Relaxed point defects in HfO4Ba2 (I4/mmm)

Each is one defect in a periodic cell, named by the atoms that it adds and removes. Nearby atoms may have rearranged, and its site needn't be the most stable one. Unless it was free, the lattice is the bulk crystal's, which may come from another functional.

One O vacancy (Ba18Hf9O35, charge +2), relaxed in r2SCAN+rVV10:
62
Lattice="-6.2269 -6.2269 -6.7157 -6.2269 6.2269 -6.7157 6.2269 -6.2269 -6.7157" pbc="T T T"
O -8.266 -4.183 -15.539
O -4.186 -4.183 -15.539
Ba -2.117 -10.328 -15.431
Ba -2.068 -6.226 -15.418
Ba -6.227 -2.071 -15.417
Ba -2.117 -2.124 -15.431
Ba -6.227 -6.225 -15.326
O -2.079 -8.301 -13.45
O -2.079 -4.15 -13.451
O -8.308 -2.077 -13.451
O -4.146 -2.077 -13.452
Hf 0 -8.301 -13.42
O -4.175 -6.225 -13.435
Hf -8.298 -4.154 -13.446
O -6.227 -4.175 -13.435
Hf -4.155 -4.153 -13.446
Hf 0 -4.151 -13.42
Hf -8.307 0.001 -13.421
Hf -4.148 0.001 -13.423
O 0 -10.439 -13.282
O 0 -2.014 -13.284
O -10.451 0.001 -13.231
O -2.004 0.001 -13.234
Ba -2.175 -10.276 -11.463
Ba -6.227 -6.225 -11.491
Ba -2.174 -2.174 -11.463
O -4.126 -8.326 -11.357
Ba -2.077 -6.225 -11.445
O -8.328 -4.124 -11.358
O -4.125 -4.122 -11.358
Ba -6.227 -2.066 -11.447
O 0 -8.271 -11.343
O 0 -4.177 -11.343
O -8.262 0.002 -11.342
O -4.189 0.003 -11.343
O -6.225 -6.227 -8.858
O -2.2 -6.227 -8.776
O 2.199 -6.226 -8.777
O -6.227 -2.181 -8.781
O -2.039 -2.043 -8.824
O 2.039 -2.042 -8.824
O -6.226 2.18 -8.781
Ba 0 -4.153 -8.702
Ba -4.11 -4.102 -8.715
Ba -4.159 0.001 -8.703
Ba -4.11 4.103 -8.715
O 0 -6.225 -6.761
O -6.227 0.001 -6.759
O -2.081 -4.147 -6.736
O 2.081 -4.147 -6.736
O -4.148 -2.074 -6.736
Hf -2.072 -2.07 -6.731
Hf 2.072 -2.07 -6.73
O 0 -2.05 -6.72
O -2.051 0.001 -6.72
O -4.148 2.076 -6.735
Ba 0 -4.157 -4.731
Ba -4.052 -4.048 -4.747
Ba -4.15 0.002 -4.73
Ba -4.053 4.051 -4.747
O -2.101 -2.099 -4.642
Hf 0 0.001 -0.228

One O vacancy (Ba18Hf9O35, charge +1, atomic moments summing to 0.3 μB), loosely relaxed in r2SCAN+rVV10:
62
Lattice="-6.2269 -6.2269 -6.7157 -6.2269 6.2269 -6.7157 6.2269 -6.2269 -6.7157" pbc="T T T"
O -8.295 -4.156 -15.52
O -4.158 -4.156 -15.52
Ba -2.107 -10.34 -15.424
Ba -6.227 -6.225 -15.366
Ba -2.078 -6.226 -15.419
Ba -6.227 -2.083 -15.418
Ba -2.106 -2.112 -15.425
O 0 -10.408 -13.363
O -2.076 -8.301 -13.435
Hf 0 -8.301 -13.428
O -4.164 -6.226 -13.431
O -6.227 -4.163 -13.431
Hf -4.151 -4.15 -13.432
Hf 0 -4.151 -13.429
O -2.077 -4.15 -13.437
O -8.305 -2.075 -13.439
O -4.149 -2.075 -13.44
O 0 -2.044 -13.365
O -10.413 0.001 -13.328
O -2.04 0.001 -13.328
Ba -6.226 -6.226 -11.463
Ba -10.333 -2.115 -11.459
Ba -2.121 -2.115 -11.459
Ba -2.076 -6.224 -11.446
Ba -6.227 -2.065 -11.447
O 0 -8.273 -11.347
O -0.001 -4.174 -11.347
O -8.319 -4.132 -11.347
O -4.135 -4.131 -11.347
O -8.267 0.003 -11.347
O -4.187 0.003 -11.347
O -6.226 -6.226 -8.815
O -2.148 -6.228 -8.792
O 2.149 -6.227 -8.792
O -6.227 -2.135 -8.794
O -2.069 -2.071 -8.805
O 2.069 -2.07 -8.805
O -6.226 2.134 -8.795
Ba -4.121 -4.114 -8.709
Ba 0 -4.142 -8.703
Ba -4.149 0.001 -8.703
Ba -4.121 4.116 -8.709
Hf -6.227 -6.226 -6.86
O 0 -6.225 -6.755
O -6.227 0.001 -6.753
Hf -2.077 -6.226 -6.717
Hf 2.077 -6.226 -6.717
O -2.078 -4.149 -6.724
O 2.079 -4.149 -6.723
O -4.15 -2.074 -6.72
Hf -2.076 -2.075 -6.717
O 0 -2.061 -6.716
Hf 2.076 -2.075 -6.716
O -2.062 0.001 -6.715
O -4.15 2.077 -6.721
Hf -2.076 2.077 -6.716
Ba -0.001 -4.157 -4.732
Ba -4.106 -4.108 -4.744
Ba 4.107 -4.109 -4.743
Ba -4.152 0.002 -4.731
O -2.093 -2.09 -4.631
O 2.092 -2.091 -4.631

One Hf vacancy (Ba18Hf8O36, charge -4), loosely relaxed in r2SCAN+rVV10:
62
Lattice="-6.2269 -6.2269 -6.7157 -6.2269 6.2269 -6.7157 6.2269 -6.2269 -6.7157" pbc="T T T"
O -4.178 -4.175 -15.514
Ba -2.099 -6.229 -15.425
Ba -6.23 -2.09 -15.427
Ba -1.892 -10.555 -15.329
Ba -1.9 -1.9 -15.328
O -0.002 -10.256 -13.431
O -2.079 -8.268 -13.432
O -4.108 -6.227 -13.431
O -2.08 -4.186 -13.432
Hf -0.002 -4.155 -13.431
O -6.228 -4.107 -13.435
Hf -4.125 -4.122 -13.432
O -0.001 -2.199 -13.43
O -8.278 -2.078 -13.432
O -4.179 -2.079 -13.432
Ba -10.554 -1.892 -11.535
Ba -1.902 -1.896 -11.536
Ba -2.092 -6.228 -11.44
Ba -6.23 -2.096 -11.439
O 0 -8.251 -11.327
O -4.177 -4.174 -11.35
O -0.002 -4.201 -11.326
O -8.248 0.002 -11.326
O -4.209 0 -11.326
O -0.001 0 -10.966
O -2.024 -6.226 -8.823
O 2.022 -6.227 -8.822
O -2.051 -2.056 -8.799
O 2.048 -2.056 -8.8
O -6.226 -2.022 -8.824
O -6.229 2.022 -8.822
O -2.053 2.053 -8.798
Ba -0.002 -4.136 -8.709
Ba -4.133 0 -8.709
Ba -4.336 -4.327 -8.612
Ba -4.331 4.328 -8.613
Ba -0.001 -0.002 -8.54
O -4.029 -6.227 -6.719
Hf -2.073 -6.227 -6.716
O -0.001 -6.227 -6.715
Hf 2.07 -6.228 -6.716
O 4.026 -6.227 -6.718
O -2.051 -4.149 -6.717
O 2.049 -4.15 -6.718
Hf -6.228 -2.074 -6.718
Hf -2.104 -2.105 -6.717
O -0.001 -2.12 -6.716
Hf 2.103 -2.106 -6.718
O -4.149 -2.041 -6.716
O -6.228 -0.001 -6.719
O -2.123 0 -6.717
O -4.151 2.041 -6.715
Hf -2.105 2.105 -6.716
Ba -0.003 0.001 -4.895
Ba -4.33 -4.332 -4.821
Ba 4.328 -4.331 -4.82
Ba -0.001 -4.132 -4.725
Ba -4.136 -0.001 -4.724
O -2.053 -2.05 -4.634
O 2.051 -2.053 -4.635
O -2.052 2.051 -4.634
O -0.002 -0.004 -2.47

One interstitial O atom (Ba18Hf9O37, charge -2), loosely relaxed in r2SCAN+rVV10:
64
Lattice="-6.2269 -6.2269 -6.7157 -6.2269 6.2269 -6.7157 6.2269 -6.2269 -6.7157" pbc="T T T"
O -6.2 -6.198 -18.065
O -4.129 -8.269 -15.519
O -4.08 -4.153 -15.522
O -8.302 -4.147 -15.538
Ba -6.231 -6.208 -15.422
Ba -2.074 -6.209 -15.397
Ba -6.222 -2.093 -15.419
Ba -2.078 -2.087 -15.403
O -6.251 -4.15 -13.588
O -2.077 -8.34 -13.454
O -0.035 -10.376 -13.417
Hf -0.004 -8.303 -13.432
O -4.15 -6.227 -13.427
O -0.004 -6.227 -13.426
Hf -4.172 -4.149 -13.41
Hf 0.018 -4.149 -13.407
O -4.148 -2.072 -13.425
O -0.006 -2.071 -13.426
O -2.077 -4.148 -13.341
O -8.303 -2.096 -13.29
Ba -2.077 -6.211 -11.374
O -4.564 -4.15 -11.425
O 0.409 -4.151 -11.424
Ba -10.367 -2.068 -11.446
Ba -6.243 -2.062 -11.444
Ba -2.075 -2.085 -11.367
O -4.18 0.025 -11.35
O 0.024 -8.32 -11.347
O -8.302 -4.146 -11.332
O -8.307 0.069 -11.344
O -2.077 -4.151 -10.079
O 2.093 -6.256 -8.804
Ba -4.137 -4.148 -8.777
Ba -0.015 -4.147 -8.779
O -6.249 -2.045 -8.802
O -6.299 2.076 -8.805
O -2.078 -6.63 -8.727
Ba 4.147 -4.152 -8.704
O -2.077 -1.671 -8.726
Ba -4.152 0.02 -8.708
Ba -4.159 4.133 -8.703
O -4.13 2.076 -6.874
O -2.076 -4.149 -6.813
O -4.155 -6.215 -6.721
Hf -2.077 -6.242 -6.739
O 0 -6.215 -6.723
Hf 2.077 -6.223 -6.72
O 4.15 -6.187 -6.74
Hf 6.222 -6.223 -6.719
O 2.106 -4.149 -6.701
O -4.155 -2.082 -6.722
Hf -2.077 -2.056 -6.739
O 0.001 -2.083 -6.722
Hf 2.076 -2.076 -6.718
Hf -2.078 2.077 -6.712
O -2.077 0.025 -6.575
Ba -4.14 -4.144 -4.754
Ba -0.014 -4.148 -4.752
Ba 4.148 -4.15 -4.731
Ba -4.135 -0.008 -4.726
Ba -0.021 -0.01 -4.728
O -2.077 -2.14 -4.629
O 2.048 -2.093 -4.632
O -0.02 -0.027 -2.089

One interstitial O atom (Ba18Hf9O37, charge -1, atomic moments summing to 0.8 μB), relaxed in r2SCAN+rVV10:
64
Lattice="-6.2269 -6.2269 -6.7157 -6.2269 6.2269 -6.7157 6.2269 -6.2269 -6.7157" pbc="T T T"
O -6.221 -6.217 -18.066
O -4.125 -8.302 -15.515
O -4.091 -4.159 -15.526
Ba -2.077 -10.366 -15.411
Ba -6.222 -6.23 -15.414
Ba -2.079 -6.213 -15.405
Ba -6.231 -2.083 -15.418
Ba -2.076 -2.09 -15.409
O -6.245 -4.153 -13.558
O -0.033 -10.371 -13.407
Hf -4.142 -8.288 -13.414
O -2.077 -8.296 -13.415
Hf -0.012 -8.288 -13.415
O -4.143 -6.225 -13.439
O -0.011 -6.225 -13.44
Hf -4.169 -4.149 -13.42
O -4.152 -2.07 -13.43
O -0.003 -2.07 -13.431
O -2.077 -4.135 -13.327
O -8.304 -2.101 -13.334
Ba -2.078 -10.359 -11.452
Ba -10.367 -2.078 -11.458
Ba -6.24 -2.079 -11.459
Ba -2.077 -1.992 -11.46
Ba -2.076 -6.131 -11.361
O -4.475 -4.2 -11.408
O 0.321 -4.197 -11.408
O -8.303 0.026 -11.351
O -4.163 0.01 -11.35
O 0.015 -8.296 -11.341
O -2.077 -3.925 -9.916
O -2.078 -6.55 -8.763
O 2.093 -6.239 -8.806
O -6.256 -2.073 -8.799
O -2.075 -1.866 -8.795
O -6.29 2.065 -8.81
O -2.076 2.067 -8.83
Ba -4.239 -4.142 -8.729
Ba 0.084 -4.143 -8.728
Ba -4.158 -0.003 -8.699
Ba -4.151 4.142 -8.703
O -2.077 -4.163 -6.78
O -4.136 2.074 -6.843
Hf -6.23 -6.219 -6.724
O -4.158 -6.214 -6.725
Hf -2.077 -6.239 -6.745
O 0.004 -6.214 -6.725
Hf 2.076 -6.219 -6.724
O 4.15 -6.192 -6.747
O 2.106 -4.145 -6.691
O -4.157 -2.089 -6.723
Hf -2.077 -2.094 -6.713
O 0.003 -2.089 -6.722
O -2.078 -0.012 -6.691
Hf -6.212 2.078 -6.704
Hf -2.077 2.069 -6.733
Ba -4.145 -4.166 -4.745
Ba -0.008 -4.165 -4.744
Ba -4.139 -0.003 -4.742
Ba -0.017 -0.003 -4.742
O -2.078 -2.129 -4.642
O 2.059 -2.067 -4.625
O -2.078 2.03 -4.636
O -0.019 -0.011 -2.09

One interstitial Ba atom (Ba19Hf9O36, charge +2), loosely relaxed in r2SCAN+rVV10:
64
Lattice="-6.2269 -6.2269 -6.7157 -6.2269 6.2269 -6.7157 6.2269 -6.2269 -6.7157" pbc="T T T"
O -6.215 -6.173 -18.07
O -4.104 -8.287 -15.513
O -8.303 -4.149 -15.519
Ba -6.202 -6.181 -15.397
Ba -2.077 -6.213 -15.441
O -4.013 -4.15 -15.421
Ba -6.2 -2.118 -15.397
Ba -2.076 -2.087 -15.444
O -2.076 -8.368 -13.473
O -0.058 -10.376 -13.396
Hf -4.164 -8.287 -13.433
O -4.126 -6.233 -13.385
O -0.028 -6.233 -13.384
Hf -8.303 -4.149 -13.436
O -6.213 -4.148 -13.442
O -8.304 -2.061 -13.429
O -4.126 -2.065 -13.385
O -0.029 -2.064 -13.384
Hf -12.443 -0.01 -13.433
Hf -4.165 -0.01 -13.433
Hf -4.124 -4.148 -13.343
Hf -0.027 -4.148 -13.342
O -2.076 -4.149 -13.014
Ba -2.079 -6.73 -11.551
Ba -2.078 -1.565 -11.551
Ba -10.335 -2.052 -11.47
Ba -6.274 -2.05 -11.471
O 0.011 -8.352 -11.355
O -8.304 -4.148 -11.352
O -8.303 0.128 -11.441
O -4.166 0.054 -11.354
O -4.36 -4.15 -11.247
O 0.202 -4.148 -11.245
Ba -2.082 -4.151 -10.089
O -2.079 -6.416 -8.902
O -2.076 -1.883 -8.904
O 2.125 -6.239 -8.797
O -6.278 -2.061 -8.797
Ba 4.148 -4.15 -8.703
Ba -4.179 0.045 -8.682
O -6.368 2.076 -8.705
Ba -4.182 4.109 -8.682
Ba -4.649 -4.15 -8.598
Ba 0.499 -4.15 -8.597
O -2.076 -4.149 -7.09
O -4.161 -6.195 -6.769
Hf -2.077 -6.203 -6.808
O 0.007 -6.195 -6.77
O 4.15 -6.157 -6.759
O -4.161 -2.103 -6.771
Hf -2.077 -2.095 -6.81
O 0.008 -2.103 -6.77
O 2.131 -4.149 -6.679
Hf -6.215 -2.06 -6.718
O -2.078 -0.01 -6.714
O -4.167 2.078 -6.726
Ba -4.107 -0.021 -4.756
Ba -0.048 -0.022 -4.756
Ba 4.149 -4.151 -4.735
Ba -4.131 -4.148 -4.718
Ba -0.023 -4.148 -4.717
O -2.077 -2.199 -4.727
O 2.061 -2.123 -4.639
O -0.05 -0.011 -2.081

One interstitial Ba atom (Ba19Hf9O36, charge +1, atomic moments summing to 0.6 μB), loosely relaxed in r2SCAN+rVV10:
64
Lattice="-6.2269 -6.2269 -6.7157 -6.2269 6.2269 -6.7157 6.2269 -6.2269 -6.7157" pbc="T T T"
O -6.2 -6.156 -18.067
O -4.085 -8.28 -15.516
Ba -2.075 -10.377 -15.422
Ba -6.207 -6.192 -15.395
Ba -2.078 -6.209 -15.438
O -4 -4.148 -15.432
Ba -6.206 -2.106 -15.396
Ba -2.077 -2.09 -15.436
O -2.077 -8.374 -13.462
O -6.221 -4.149 -13.481
O -0.066 -10.376 -13.405
Hf -4.161 -8.291 -13.434
O -4.125 -6.235 -13.39
O -0.029 -6.236 -13.389
O -8.303 -2.067 -13.386
O -4.127 -2.064 -13.386
O -0.027 -2.065 -13.386
Hf -4.161 -0.008 -13.433
Hf -0.022 -4.15 -13.342
Hf -4.131 -4.149 -13.342
O -2.077 -4.149 -12.988
Ba -2.077 -6.733 -11.533
Ba -10.35 -2.057 -11.473
Ba -6.256 -2.057 -11.471
Ba -2.076 -1.562 -11.532
Ba -2.077 -10.374 -11.446
O 0.025 -8.369 -11.353
O -8.303 0.149 -11.437
O -4.179 0.072 -11.352
O -4.443 -4.155 -11.296
O 0.291 -4.156 -11.297
O -8.305 -4.146 -11.346
Ba -2.073 -4.142 -10.067
O -2.075 -6.516 -8.857
O -2.077 -1.773 -8.853
O 2.142 -6.248 -8.799
O -6.298 -2.05 -8.8
O -2.076 2.078 -8.805
Ba -4.174 0.034 -8.681
O -6.382 2.077 -8.715
Ba -4.173 4.122 -8.681
Ba -4.653 -4.152 -8.618
Ba 0.489 -4.15 -8.622
O -2.078 -4.148 -7.133
O -4.163 -6.2 -6.768
Hf -2.077 -6.208 -6.813
O 0.009 -6.2 -6.768
O -4.164 -2.099 -6.768
Hf -2.078 -2.089 -6.812
O 0.009 -2.099 -6.767
O -4.16 2.078 -6.766
O 4.15 -6.15 -6.747
O 2.136 -4.149 -6.692
Hf -6.22 -2.065 -6.719
O -2.077 -0.003 -6.667
Hf -2.077 2.078 -6.718
Hf -6.219 6.219 -6.717
Ba -4.123 -0.017 -4.757
Ba -0.03 -0.015 -4.756
Ba -4.129 -4.149 -4.719
Ba -0.025 -4.149 -4.719
O -2.078 -2.219 -4.719
O 2.047 -2.14 -4.637
O -0.069 -0.025 -2.083

One interstitial Hf atom (Ba18Hf10O36, charge +4), loosely relaxed in r2SCAN+rVV10:
64
Lattice="-6.2269 -6.2269 -6.7157 -6.2269 6.2269 -6.7157 6.2269 -6.2269 -6.7157" pbc="T T T"
O -6.186 -6.163 -18.1
O -8.302 -4.148 -15.553
O -4.14 -8.267 -15.541
Ba -2.076 -6.277 -15.459
Ba -2.075 -2.017 -15.458
Ba -6.153 -6.181 -15.417
O -3.99 -4.148 -15.413
Ba -6.156 -2.116 -15.417
O -8.303 -2.04 -13.611
O -2.076 -8.402 -13.519
Hf -8.303 -4.149 -13.486
O -4.096 -6.229 -13.392
O -0.055 -6.228 -13.391
O -6.174 -4.15 -13.389
Hf -4.098 -4.149 -13.394
Hf -0.054 -4.149 -13.394
O -4.094 -2.07 -13.395
O -0.058 -2.07 -13.395
Hf -8.303 0.026 -13.37
O -2.076 -4.155 -12.879
Ba -2.076 -6.8 -11.565
Ba -2.077 -1.49 -11.573
Ba -6.228 -6.217 -11.465
Ba -6.225 -2.084 -11.463
O 0.041 -8.366 -11.384
O -8.303 -0.075 -11.408
O -4.195 0.064 -11.384
O -4.003 -4.137 -11.172
O -0.15 -4.136 -11.171
Hf -2.076 -4.147 -10.496
O -2.074 -5.63 -9.197
O -2.077 -2.662 -9.191
O 2.084 -6.258 -8.824
Ba 4.151 -4.149 -8.76
O -6.238 -2.041 -8.823
Ba -4.225 0.044 -8.702
O -6.388 2.078 -8.697
Ba -4.223 4.113 -8.703
Ba -4.409 -4.153 -8.552
Ba 0.256 -4.149 -8.553
O -2.076 -0.033 -6.9
O -4.128 -6.251 -6.826
O -0.024 -6.25 -6.826
Hf -6.204 -6.213 -6.769
Hf 2.052 -6.214 -6.768
O 4.151 -6.122 -6.805
Hf -6.202 -2.086 -6.769
O -4.127 -2.052 -6.826
O -0.024 -2.051 -6.828
Hf 2.05 -2.086 -6.771
O -6.217 -4.15 -6.717
O 2.065 -4.15 -6.718
Hf -2.076 -2.101 -6.665
O -4.205 2.078 -6.674
O -2.076 -4.151 -6.631
Ba 4.15 -4.151 -4.772
Ba -4.15 0.011 -4.751
Ba -4.181 -4.15 -4.7
Ba 0.03 -4.149 -4.7
O 2.032 -2.138 -4.67
O -2.076 -1.997 -4.699
O -2.075 2.074 -4.707
Ba -4.153 4.142 -4.749
O -0.01 -0.03 -2.109

O in place of one Ba atom (Ba17Hf9O37, charge -2), loosely relaxed in r2SCAN+rVV10:
63
Lattice="-6.2269 -6.2269 -6.7157 -6.2269 6.2269 -6.7157 6.2269 -6.2269 -6.7157" pbc="T T T"
O -5.953 -6.282 -18.133
O -3.962 -3.967 -15.489
O -8.518 -3.933 -15.466
Ba -2.08 -10.367 -15.39
Ba -2.087 -6.225 -15.393
Ba -10.366 -2.075 -15.406
Ba -6.218 -2.115 -15.383
Ba -2.083 -2.09 -15.399
Hf -4.164 -8.276 -13.465
Hf -8.272 -4.174 -13.461
Hf -4.155 -4.168 -13.458
O -2.059 -8.289 -13.377
Hf 0.009 -8.303 -13.399
O -4.084 -6.223 -13.43
O 0.018 -6.229 -13.381
O -2.054 -4.165 -13.372
Hf 0.011 -4.151 -13.403
O -6.217 -4.063 -13.407
O -8.298 -2.066 -13.355
O -4.128 -2.063 -13.364
O -10.387 -0.007 -13.42
Hf -8.297 -0.004 -13.394
O -6.219 -0.002 -13.421
Hf -4.135 0.001 -13.381
O -2.039 0.001 -13.332
Ba -2.05 -10.362 -11.371
Ba -2.096 -6.222 -11.436
Ba -6.209 -2.09 -11.436
O -4.174 -8.264 -11.34
O -0.001 -8.322 -11.3
O -8.277 -4.175 -11.329
O -4.176 -4.19 -11.337
O 0.009 -4.119 -11.303
Ba -1.997 -2.043 -11.348
O -8.315 -0.003 -11.305
O -4.206 0.003 -11.305
O -0.736 0.066 -10.322
O -2.065 -6.23 -8.771
O 2.108 -6.229 -8.762
O -2.278 -2.301 -8.75
O 2.254 -2.255 -8.778
O -6.207 -2.047 -8.77
O -6.207 2.025 -8.774
Ba -4.132 -4.148 -8.689
Ba 0.004 -4.124 -8.667
Ba -4.078 -0.002 -8.683
Hf -6.219 -6.229 -6.832
O -6.221 4.152 -6.768
O -6.221 -4.16 -6.73
O 2.088 -4.159 -6.657
O 0.005 -2.166 -6.695
Hf -2.052 -2.061 -6.741
O -2.132 -0.003 -6.704
O -2.075 -4.17 -6.632
O -4.155 -2.093 -6.622
O -4.151 2.085 -6.626
Ba 0.001 -0.002 -4.812
Ba -4.177 -4.169 -4.658
Ba 0.012 -4.138 -4.717
Ba -4.113 -0.006 -4.722
Ba -4.141 4.138 -4.674
O -2.05 -2.056 -4.615
O -0.024 0.011 -2.126

O in place of one Ba atom (Ba17Hf9O37, charge -4), loosely relaxed in r2SCAN+rVV10:
63
Lattice="-6.2269 -6.2269 -6.7157 -6.2269 6.2269 -6.7157 6.2269 -6.2269 -6.7157" pbc="T T T"
O -5.844 -6.217 -18.206
Ba -8.134 -4.246 -17.97
O -3.933 -8.465 -15.492
O -3.935 -3.978 -15.491
Ba -2.068 -6.229 -15.388
O -8.35 -3.641 -15.421
Ba -6.179 -2.075 -15.391
Ba -2.05 -2.051 -15.378
Ba -10.373 -2.045 -15.418
Hf -4.13 -8.291 -13.451
Hf -8.252 -4.159 -13.486
Hf -4.132 -4.164 -13.453
O -2.036 -8.263 -13.368
Hf 0.026 -8.305 -13.401
O -4.067 -6.226 -13.45
O -0.002 -6.228 -13.361
O -2.036 -4.192 -13.375
Hf 0.026 -4.152 -13.401
O -6.192 -4.067 -13.407
O -4.109 -2.07 -13.364
Hf -12.408 -0.001 -13.429
Hf -8.278 -0.001 -13.409
Hf -4.134 0 -13.359
O -2.047 -0.001 -13.343
O -8.285 -2.047 -13.247
Ba -6.217 -6.228 -11.532
Ba -2.073 -6.228 -11.439
Ba -6.219 -2.106 -11.436
Ba -10.365 -2.042 -11.387
O -4.588 0.003 -11.397
O 0.119 -8.301 -11.314
O -4.171 -8.217 -11.343
O -4.163 -4.228 -11.342
O 0.11 -4.149 -11.313
Ba -1.923 -2.003 -11.265
O -8.301 0 -11.3
O -2.111 -0.014 -10.009
O -2.029 -6.228 -8.808
O 2.155 -6.23 -8.779
O -6.241 -2.075 -8.776
Ba -4.111 0.001 -8.753
O -6.235 2.081 -8.774
Ba -4.148 -4.185 -8.7
Ba 0.053 -4.153 -8.68
Ba 4.171 -4.174 -8.661
O -2.118 -2.598 -8.707
O -4.098 -6.23 -6.889
O 0.002 -6.228 -6.86
Hf -2.024 -2.068 -6.776
O 2.115 -4.157 -6.65
O -6.194 -4.146 -6.739
O 0.035 -2.161 -6.695
O -4.125 -2.08 -6.707
O -2.1 -0.001 -6.739
O -4.126 2.079 -6.702
O -6.193 4.146 -6.731
O -2.056 -4.182 -6.528
Ba -4.136 -4.184 -4.673
Ba 0.011 -4.118 -4.715
Ba -4.079 0.001 -4.744
O -2.043 -2.017 -4.627
O -2.041 2.016 -4.624
O -0.036 0 -2.131

O in place of one Ba atom (Ba17Hf9O37, charge -1, atomic moments summing to 0.9 μB), loosely relaxed in r2SCAN+rVV10:
63
Lattice="-6.2269 -6.2269 -6.7157 -6.2269 6.2269 -6.7157 6.2269 -6.2269 -6.7157" pbc="T T T"
O -5.949 -6.254 -17.914
O -3.973 -8.471 -15.51
O -8.479 -3.963 -15.503
O -3.969 -3.985 -15.509
Ba -2.083 -10.362 -15.398
Ba -2.092 -6.229 -15.393
Ba -10.363 -2.089 -15.398
Ba -6.22 -2.111 -15.39
Ba -2.085 -2.092 -15.399
Hf -4.176 -8.268 -13.49
Hf -8.266 -4.181 -13.485
Hf -4.173 -4.183 -13.486
O -2.062 -8.308 -13.378
Hf 0.008 -8.3 -13.395
O -4.085 -6.226 -13.428
Hf 0.009 -4.156 -13.397
O -6.22 -4.071 -13.411
O -2.06 -4.145 -13.376
O -8.302 -2.067 -13.38
O -4.133 -2.067 -13.384
O 0.003 -2.047 -13.366
Hf -8.3 -0.002 -13.397
Hf -4.145 0 -13.393
O 0.002 -10.412 -13.349
O -10.411 -0.002 -13.334
O -2.029 0.001 -13.281
Ba -6.221 -6.226 -11.551
Ba -2.135 -10.313 -11.412
Ba -2.098 -6.224 -11.443
Ba -10.308 -2.136 -11.407
Ba -6.218 -2.093 -11.441
Ba -2.122 -2.13 -11.409
O -4.154 -8.288 -11.348
O 0.002 -8.296 -11.307
O -4.153 -4.162 -11.346
O 0.008 -4.152 -11.308
O -8.276 0.001 -11.311
O -4.206 0.001 -11.313
O -0.654 0.029 -10.193
O -2.117 -6.23 -8.767
O 2.147 -6.227 -8.762
O -2.25 -2.263 -8.787
O -6.216 -2.119 -8.763
O -6.219 2.106 -8.765
Ba -4.134 -4.141 -8.682
Ba 0.004 -4.119 -8.674
Ba -4.096 0 -8.689
Hf -2.04 -2.049 -6.767
O 0.005 -6.228 -6.728
O -2.078 -4.163 -6.663
O 2.091 -4.159 -6.671
O 0.005 -2.156 -6.696
O -4.152 -2.091 -6.653
O -6.214 -0.002 -6.704
O -2.13 -0.001 -6.713
O -4.151 2.086 -6.655
Ba -4.088 -4.101 -4.688
Ba 0.007 -4.135 -4.726
Ba -4.114 -0.003 -4.724
O -2.059 -2.064 -4.629
O -2.061 2.062 -4.63
O -0.012 0.003 -2.098
Hf 0 -0.002 -0.132

O in place of one Ba atom (Ba17Hf9O37, charge -3, atomic moments summing to 0.9 μB), relaxed in r2SCAN+rVV10:
63
Lattice="-6.2269 -6.2269 -6.7157 -6.2269 6.2269 -6.7157 6.2269 -6.2269 -6.7157" pbc="T T T"
O -6.061 -6.228 -18.135
O -3.916 -8.527 -15.464
O -8.39 -3.919 -15.488
O -3.911 -3.928 -15.463
Ba -2 -6.227 -15.394
Ba -10.316 -2.035 -15.385
Ba -6.099 -2.026 -15.329
Ba -2.054 -1.997 -15.343
O -3.997 -6.227 -13.464
Hf -8.226 -4.185 -13.491
Hf -4.098 -8.282 -13.436
Hf -4.097 -4.172 -13.435
O -6.161 -4.093 -13.414
Hf -12.397 0 -13.422
Hf -8.232 -0.001 -13.38
O -1.995 -8.304 -13.332
O -1.994 -4.149 -13.33
O -8.253 -2.074 -13.333
O -4.083 -2.067 -13.219
Hf -4.093 -0.001 -13.106
Ba -6.168 -6.227 -11.515
Ba -2.027 -6.227 -11.426
Ba -6.271 -2.254 -11.385
Ba -10.344 -2.04 -11.38
Ba -1.835 -10.3 -11.338
O 0.125 -8.262 -11.293
O -4.123 -8.193 -11.32
O -4.126 -4.262 -11.319
O 0.127 -4.191 -11.293
Ba -1.834 -2.152 -11.338
O -8.377 0 -11.299
O -5.139 -0.002 -11.227
O -3.114 0 -11.209
O -6.137 -6.228 -8.847
O -2.042 -6.229 -8.783
O -2.164 -2.31 -8.773
O -6.198 -2.089 -8.753
Ba -4.081 -0.001 -8.752
O -6.2 2.086 -8.753
O 2.138 -6.228 -8.672
Ba -4.09 -4.193 -8.669
Ba 0.127 -4.202 -8.614
Ba 4.172 -4.231 -8.627
O -4.082 -6.227 -6.774
O 0.031 -6.227 -6.82
O 4.24 -6.228 -6.812
Hf -2 -2.044 -6.775
O -2.08 -0.001 -6.766
O -6.142 -4.141 -6.701
Hf -6.145 -2.068 -6.695
O -4.092 -2.074 -6.677
O 0.065 -2.135 -6.699
O -6.166 0 -6.703
Hf -6.144 2.068 -6.694
O -4.092 2.073 -6.678
O -6.141 4.14 -6.702
O -2.027 -4.154 -6.617
O 2.143 -4.161 -6.504
Ba -4.118 -4.187 -4.665
Ba -0.043 -3.974 -4.669
Ba -4.056 -0.001 -4.694
O -2.032 -1.99 -4.623
O -2.033 1.989 -4.623
